Relaxed surfaces of CsPbF3 (Amm2)

Miller indices refer to the conventional cell with roughly a = 4.7 Å, b = 6.8 Å, c = 6.9 Å. A slab's termination, or an adsorbate's site, needn't be the most stable one. Unless it was free, the lattice is the bulk crystal's, which may come from another functional.

A (111) slab (5 Cs, 15 F and 5 Pb atoms), relaxed in r2SCAN+rVV10 with the first 13 atoms held:
25
Lattice="4.7593 0 0 0 6.5181 0 0 0 33.3277" pbc="T T F"
F 0 0.225 13.157
Cs 0 3.244 13.157
Pb 2.38 6.471 13.157
F 2.38 1.743 14.617
F 2.38 5.002 15.204
Pb 2.38 3.212 16.664
F 0 3.484 16.664
Cs 0 6.503 16.664
F 2.38 5.002 18.124
F 2.38 1.743 18.711
F 0 0.225 20.171
Cs 0 3.244 20.171
Pb 2.38 6.471 20.171
F 2.38 5.403 8.88
Pb 2.38 3.321 9.645
Cs 0 0.047 9.999
F 0 3.438 10.077
F 2.38 1.571 11.471
F 2.38 4.465 11.521
F 2.38 4.465 21.807
F 2.38 1.571 21.856
Cs 0 0.047 23.329
F 0 3.438 23.25
Pb 2.38 3.321 23.682
F 2.38 5.403 24.448
